Relaxed point defects in LaAl3O6 (C2/c)

Each is one defect in a periodic cell, named by the atoms that it adds and removes. Nearby atoms may have rearranged, and its site needn't be the most stable one. Unless it was free, the lattice is the bulk crystal's, which may come from another functional.

Br in place of one O atom (Al24BrLa8O47, charge +1), loosely relaxed in r2SCAN:
80
Lattice="-10.7848 0 0.0197 -3.0137 8.8877 5.4524 3.0137 8.8877 -5.4524" pbc="T T T"
O -7.149 8.156 -4.54
Al -0.637 8.375 -4.475
La 2.01 10.324 -4.267
Al -8.495 7.119 -4.111
O 0.918 8.134 -3.688
Al -5.553 8.294 -3.734
O -1.747 8.259 -3.054
O -4.876 6.917 -2.879
O 0.334 11.298 -2.903
Br -7.425 12.524 -2.717
O -8.178 6.348 -2.626
O -2.77 10.792 -2.633
O -0.639 5.1 -2.415
O -5.906 9.408 -2.373
Al -7.554 4.961 -1.814
Al -2.141 9.421 -1.767
O -8.643 9.586 -1.73
O -3.321 13.963 -1.716
O -3.252 5.14 -1.629
La -4.71 2.851 -1.434
Al -4.651 6.16 -1.363
Al -10.011 10.612 -1.365
La -9.939 7.278 -1.303
La -4.543 11.565 -1.321
Al -7.733 14.401 -1.25
Al -4.628 15.063 -1.312
O -6.026 5.156 -0.98
Al -7.05 9.351 -0.985
Al -1.724 13.807 -0.964
Al -1.653 4.95 -0.896
O -0.595 9.593 -0.942
O -6.102 14.305 -0.751
O -8.712 5.026 -0.458
O -3.33 9.548 -0.4
O -3.196 0.673 -0.279
O -6.477 1.941 -0.153
O -1.173 15.247 -0.151
O -6.374 10.704 -0.103
O -8.977 14.269 -0.076
O -0.93 6.297 -0.047
O -4.39 7.014 0.098
O -9.743 11.549 0.05
O -4.212 15.884 0.127
O -9.809 2.466 0.158
O -7.47 8.186 0.324
O -7.391 17.133 0.348
O -2.022 3.778 0.391
O -2.048 12.665 0.354
Al -8.918 3.806 0.726
O -4.759 3.727 0.934
Al -3.736 8.402 0.898
O -10.122 8.196 1.029
O -4.743 12.585 0.963
Al -9.138 12.883 1
Al -6.108 2.699 1.342
Al -6.162 11.623 1.326
La -6.105 6.055 1.398
Al -11.523 7.232 1.408
La -11.506 10.581 1.359
O -2.156 8.219 1.648
La -5.893 15.021 1.59
O -7.516 3.68 1.722
O -7.527 12.649 1.678
Al -3.206 3.872 1.758
Al -8.538 8.349 1.786
Al -3.186 12.814 1.763
O -4.818 8.233 2.375
O -10.197 12.626 2.426
O -7.919 6.942 2.623
O -2.504 11.477 2.626
O -5.921 10.792 2.815
O -11.311 6.56 2.984
O -3.627 5.039 3.053
O -8.889 9.496 3.108
Al -5.252 9.427 3.632
O -11.625 9.624 3.688
La -2.557 7.336 3.943
Al -13.01 10.596 4.08
O -3.64 9.604 4.334
Al -10.066 9.381 4.49

Br in place of one O atom (Al24BrLa8O47, charge -1), loosely relaxed in r2SCAN:
80
Lattice="-10.7848 0 0.0197 -3.0137 8.8877 5.4524 3.0137 8.8877 -5.4524" pbc="T T T"
O -7.209 8.067 -4.447
Al -0.606 8.343 -4.412
La 2.057 10.308 -4.267
Al 2.221 6.995 -4.106
Al -5.592 8.266 -3.73
O 0.917 8.054 -3.586
O -1.821 8.309 -3.089
O 0.277 11.209 -2.998
O -4.846 6.961 -2.851
O -8.322 6.013 -2.692
O -2.711 10.876 -2.554
Br -7.469 12.409 -2.501
O -0.66 4.974 -2.411
O -5.95 9.419 -2.4
O -0.529 13.856 -2.37
Al -7.604 4.6 -1.916
O -3.325 13.961 -1.779
Al -2.152 9.423 -1.749
O -8.647 9.555 -1.747
O -3.274 5.167 -1.62
La -4.808 2.896 -1.517
Al 0.741 10.574 -1.465
La -4.618 11.579 -1.432
Al -4.69 6.164 -1.346
Al -7.711 14.384 -1.325
Al -4.55 15.118 -1.269
O -6.075 5.132 -1.12
La -9.759 7.211 -1.135
Al -7.062 9.385 -0.982
Al -1.704 13.831 -1.022
Al -1.657 4.953 -0.905
O -0.613 9.602 -0.916
O -6.079 14.415 -0.807
O -3.395 9.477 -0.456
O -3.119 0.582 -0.246
O -1.199 15.316 -0.234
O -0.98 6.373 -0.137
O -9.686 11.542 -0.082
O -8.919 14.316 -0.098
O -6.184 1.689 -0.034
O -6.274 10.608 -0.037
O -4.556 7.012 0.133
O -9.959 2.673 0.168
Al -8.691 3.892 0.228
O -4.13 15.789 0.244
O -7.568 8.249 0.315
O -7.487 17.102 0.316
O -2.009 3.825 0.408
O -8.751 5.656 0.354
O -1.961 12.746 0.352
Al -9.002 12.845 0.839
O -4.761 3.77 0.891
Al -3.793 8.384 0.897
O -4.669 12.564 0.862
O -10.178 8.246 1.102
La -6.448 6.006 1.24
Al -0.78 7.218 1.348
Al -6.048 11.606 1.332
Al -6.031 2.67 1.353
La -11.366 10.565 1.403
O -7.389 12.691 1.538
O -7.531 3.548 1.569
O -2.198 8.188 1.633
La -5.923 14.998 1.563
Al -3.207 3.858 1.735
Al -3.137 12.789 1.714
Al -8.576 8.402 1.817
O -9.942 12.472 2.274
O -4.796 8.334 2.392
O -2.531 11.359 2.487
O -7.778 7.211 2.794
O -11.336 6.546 2.938
O -5.905 10.876 2.889
O -9.007 9.622 3.037
Al -5.216 9.474 3.661
O -11.65 9.675 3.778
La -2.507 7.42 3.968
Al -12.993 10.755 4.083
O -3.595 9.679 4.358
Al -10.073 9.382 4.513

Br in place of one O atom (Al24BrLa8O47, atomic moments summing to 0.4 μB), loosely relaxed in r2SCAN:
80
Lattice="-10.7848 0 0.0197 -3.0137 8.8877 5.4524 3.0137 8.8877 -5.4524" pbc="T T T"
O -7.153 8.204 -4.56
Al -0.628 8.346 -4.453
La 2.018 10.356 -4.256
Al 2.286 7.147 -4.185
O 0.924 8.123 -3.656
Al -5.564 8.29 -3.739
O -1.779 8.273 -3.074
O -4.863 6.939 -2.864
O 0.293 11.257 -2.905
O -8.102 6.307 -2.754
O -2.823 10.794 -2.664
O -0.679 5.064 -2.439
O -5.938 9.384 -2.367
Br -7.552 12.264 -2.272
Al -7.495 4.943 -1.901
Al -2.146 9.436 -1.786
O -8.667 9.494 -1.675
O -3.317 13.93 -1.711
O -3.282 5.119 -1.643
La -4.772 2.887 -1.48
Al 0.763 10.566 -1.388
La -4.618 11.531 -1.384
Al -4.64 6.183 -1.346
La -9.862 7.165 -1.293
Al -7.76 14.354 -1.279
Al -4.589 15.062 -1.278
O -6.017 5.182 -0.989
Al -7.056 9.285 -0.957
Al -1.702 13.844 -0.971
Al -1.676 4.943 -0.911
O -0.627 9.601 -0.92
O -6.116 14.376 -0.792
O -8.725 4.964 -0.687
O -3.344 9.549 -0.428
O -3.197 0.617 -0.275
O -6.441 1.919 -0.162
O -1.031 6.371 -0.152
O -1.187 15.35 -0.241
O -8.975 14.29 -0.051
O -6.283 10.523 0.006
O -9.745 11.512 0.045
O -4.38 7.021 0.123
O -9.878 2.622 0.238
O -4.157 15.798 0.204
O -7.496 8.081 0.309
O -7.397 17.139 0.349
O -2.033 3.804 0.414
O -1.958 12.746 0.391
Al -9.097 4.116 0.788
O -4.789 3.733 0.929
Al -3.71 8.424 0.893
O -4.689 12.531 0.905
Al -9.091 12.851 0.949
O -10.115 8.138 1.025
Al -6.175 2.735 1.318
Al -6.097 11.581 1.335
La -6.111 6.048 1.405
Al -11.52 7.165 1.365
La -11.452 10.531 1.413
O -2.114 8.236 1.624
O -7.459 12.638 1.583
La -5.916 14.997 1.557
O -7.588 3.717 1.668
Al -3.15 12.814 1.741
Al -3.233 3.849 1.761
Al -8.543 8.321 1.791
O -4.753 8.301 2.389
O -10.046 12.561 2.437
O -2.449 11.496 2.624
O -7.755 7.09 2.733
O -5.911 10.847 2.879
O -3.63 5.031 3.038
O -11.367 6.502 2.955
O -8.983 9.519 3.047
Al -5.239 9.459 3.658
O -11.671 9.66 3.772
La -2.517 7.443 3.925
Al -13 10.728 4.157
O -3.636 9.708 4.36
Al -10.083 9.392 4.495

Br in place of one O atom (Al24BrLa8O47, charge +1), loosely relaxed in HSE06:
80
Lattice="-10.7848 0 0.0197 -3.0137 8.8877 5.4524 3.0137 8.8877 -5.4524" pbc="T T T"
O -7.155 8.153 -4.54
Al -0.635 8.37 -4.476
La 2.004 10.324 -4.27
Al -8.498 7.116 -4.107
O 0.919 8.134 -3.685
Al -5.56 8.289 -3.731
O -1.746 8.263 -3.056
O -4.866 6.918 -2.881
O 0.35 11.3 -2.904
Br -7.403 12.52 -2.712
O -8.193 6.346 -2.622
O -2.778 10.791 -2.632
O -0.643 5.092 -2.416
O -5.911 9.401 -2.373
Al -7.552 4.966 -1.813
Al -2.136 9.424 -1.771
O -8.641 9.588 -1.736
O -3.32 13.968 -1.718
O -3.249 5.148 -1.633
La -4.714 2.853 -1.435
Al -4.65 6.163 -1.363
Al -10.008 10.612 -1.366
La -9.938 7.278 -1.297
La -4.547 11.56 -1.326
Al -7.731 14.399 -1.255
Al -4.629 15.064 -1.312
O -6.026 5.162 -0.977
Al -7.051 9.358 -0.984
Al -1.725 13.813 -0.961
Al -1.652 4.959 -0.894
O -0.595 9.599 -0.94
O -6.105 14.315 -0.749
O -8.71 5.012 -0.46
O -3.328 9.54 -0.405
O -3.188 0.664 -0.278
O -6.468 1.944 -0.155
O -1.162 15.25 -0.153
O -0.919 6.305 -0.052
O -6.364 10.705 -0.105
O -8.972 14.255 -0.082
O -4.401 7.014 0.102
O -9.752 11.542 0.055
O -4.221 15.883 0.13
O -9.82 2.457 0.163
O -7.474 8.198 0.326
O -2.022 3.789 0.392
O -2.054 12.673 0.356
O -7.399 17.152 0.353
Al -8.914 3.791 0.718
O -4.754 3.722 0.931
Al -3.733 8.397 0.896
O -10.117 8.19 1.03
O -4.742 12.576 0.956
Al -9.138 12.875 0.997
Al -6.105 2.7 1.341
Al -6.164 11.623 1.326
La -6.104 6.057 1.396
Al -11.522 7.233 1.408
La -11.499 10.582 1.364
La -5.896 15.021 1.585
O -7.518 3.675 1.722
O -2.158 8.214 1.652
O -7.531 12.643 1.681
Al -3.204 3.87 1.759
Al -8.537 8.346 1.791
Al -3.19 12.806 1.765
O -4.813 8.242 2.374
O -10.191 12.634 2.428
O -7.905 6.943 2.622
O -2.496 11.47 2.622
O -5.934 10.797 2.819
O -11.321 6.558 2.986
O -3.632 5.037 3.052
O -8.895 9.492 3.11
Al -5.256 9.433 3.627
O -11.629 9.629 3.685
La -2.553 7.342 3.945
Al -13.016 10.595 4.08
O -3.647 9.605 4.336
Al -10.072 9.39 4.491

Br in place of one O atom (Al24BrLa8O47, atomic moments summing to 0.4 μB), loosely relaxed in HSE06:
80
Lattice="-10.7848 0 0.0197 -3.0137 8.8877 5.4524 3.0137 8.8877 -5.4524" pbc="T T T"
O -7.157 8.205 -4.56
Al -0.622 8.342 -4.451
La 2.012 10.354 -4.26
Al 2.285 7.146 -4.18
Al -5.57 8.289 -3.733
O 0.927 8.123 -3.649
O -1.779 8.277 -3.077
O -4.852 6.943 -2.864
O 0.302 11.255 -2.912
O -8.111 6.317 -2.739
O -2.834 10.794 -2.662
O -0.684 5.057 -2.442
O -5.944 9.381 -2.364
Br -7.519 12.238 -2.27
Al -7.495 4.949 -1.899
Al -2.145 9.44 -1.789
O -8.672 9.492 -1.677
O -3.317 13.936 -1.719
O -3.278 5.128 -1.646
La -4.773 2.899 -1.481
Al 0.765 10.57 -1.388
La -4.618 11.517 -1.381
Al -4.638 6.188 -1.345
La -9.853 7.171 -1.288
Al -7.755 14.351 -1.29
Al -4.588 15.064 -1.278
O -6.016 5.187 -0.987
Al -7.062 9.29 -0.955
Al -1.706 13.851 -0.968
Al -1.675 4.949 -0.91
O -0.632 9.618 -0.916
O -6.118 14.389 -0.787
O -8.731 4.958 -0.686
O -3.346 9.54 -0.435
O -3.181 0.611 -0.269
O -6.428 1.923 -0.168
O -1.011 6.375 -0.163
O -1.176 15.353 -0.242
O -8.963 14.281 -0.057
O -6.275 10.52 0.004
O -4.391 7.016 0.131
O -9.752 11.507 0.053
O -9.895 2.619 0.24
O -4.163 15.797 0.209
O -7.5 8.083 0.31
O -2.036 3.813 0.416
O -1.963 12.754 0.392
O -7.408 17.158 0.355
Al -9.097 4.104 0.786
O -4.789 3.731 0.926
Al -3.708 8.418 0.89
O -4.693 12.52 0.898
Al -9.085 12.844 0.947
O -10.114 8.134 1.02
Al -6.175 2.734 1.317
Al -6.098 11.574 1.337
La -6.11 6.045 1.408
Al -11.519 7.162 1.361
La -11.449 10.533 1.411
O -2.113 8.232 1.623
O -7.459 12.63 1.593
La -5.915 15.002 1.561
O -7.59 3.713 1.668
Al -3.158 12.809 1.738
Al -3.236 3.848 1.763
Al -8.547 8.314 1.794
O -4.741 8.302 2.392
O -10.041 12.569 2.437
O -2.444 11.491 2.613
O -7.74 7.09 2.731
O -5.926 10.842 2.884
O -3.638 5.028 3.038
O -11.382 6.496 2.951
O -8.992 9.515 3.045
Al -5.237 9.458 3.656
O -11.674 9.669 3.766
La -2.518 7.453 3.923
Al -13.005 10.733 4.153
O -3.635 9.707 4.36
Al -10.089 9.401 4.497

Br in place of one O atom (Al24BrLa8O47, charge -1), loosely relaxed in HSE06:
80
Lattice="-10.7848 0 0.0197 -3.0137 8.8877 5.4524 3.0137 8.8877 -5.4524" pbc="T T T"
O -7.208 8.068 -4.447
Al -0.596 8.34 -4.413
La 2.055 10.304 -4.273
Al 2.225 6.994 -4.105
Al -5.594 8.268 -3.724
O 0.924 8.053 -3.584
O -1.812 8.307 -3.091
O 0.29 11.211 -3
O -4.833 6.966 -2.852
O -8.321 6.02 -2.685
O -2.723 10.868 -2.561
Br -7.459 12.408 -2.49
O -0.67 4.967 -2.415
O -5.955 9.417 -2.394
O -0.535 13.85 -2.367
Al -7.605 4.6 -1.918
Al -2.15 9.421 -1.756
O -3.328 13.965 -1.781
O -8.651 9.556 -1.745
O -3.272 5.176 -1.623
La -4.813 2.903 -1.517
Al 0.74 10.577 -1.463
La -4.607 11.565 -1.432
Al -4.69 6.168 -1.345
Al -7.707 14.382 -1.33
Al -4.55 15.121 -1.27
O -6.071 5.129 -1.128
La -9.744 7.213 -1.134
Al -7.068 9.389 -0.979
Al -1.708 13.835 -1.021
Al -1.657 4.957 -0.904
O -0.62 9.616 -0.913
O -6.081 14.425 -0.801
O -3.396 9.458 -0.466
O -3.097 0.579 -0.24
O -1.188 15.315 -0.234
O -0.966 6.377 -0.148
O -9.686 11.531 -0.073
O -8.914 14.303 -0.104
O -6.182 1.7 -0.045
O -6.27 10.606 -0.036
O -4.577 7.007 0.14
O -9.972 2.677 0.17
Al -8.696 3.892 0.226
O -4.134 15.793 0.243
O -7.581 8.253 0.316
O -7.497 17.121 0.321
O -2.01 3.841 0.417
O -8.747 5.656 0.359
O -1.968 12.752 0.352
Al -8.998 12.838 0.838
O -4.76 3.763 0.887
Al -3.794 8.374 0.894
O -4.67 12.554 0.86
O -10.184 8.247 1.102
La -6.462 6.001 1.235
Al -6.036 2.672 1.349
Al -0.781 7.211 1.344
Al -6.049 11.6 1.336
La -11.363 10.568 1.406
O -7.39 12.685 1.545
O -7.532 3.555 1.569
O -2.202 8.172 1.633
La -5.918 15.004 1.566
Al -3.212 3.858 1.738
Al -3.139 12.786 1.713
Al -8.584 8.398 1.822
O -9.942 12.472 2.272
O -4.783 8.345 2.395
O -2.517 11.365 2.486
O -7.778 7.208 2.791
O -11.345 6.534 2.932
O -5.914 10.873 2.894
O -9.014 9.618 3.038
Al -5.208 9.478 3.662
O -11.65 9.682 3.769
La -2.509 7.419 3.966
Al -12.99 10.762 4.083
O -3.584 9.679 4.356
Al -10.081 9.392 4.516
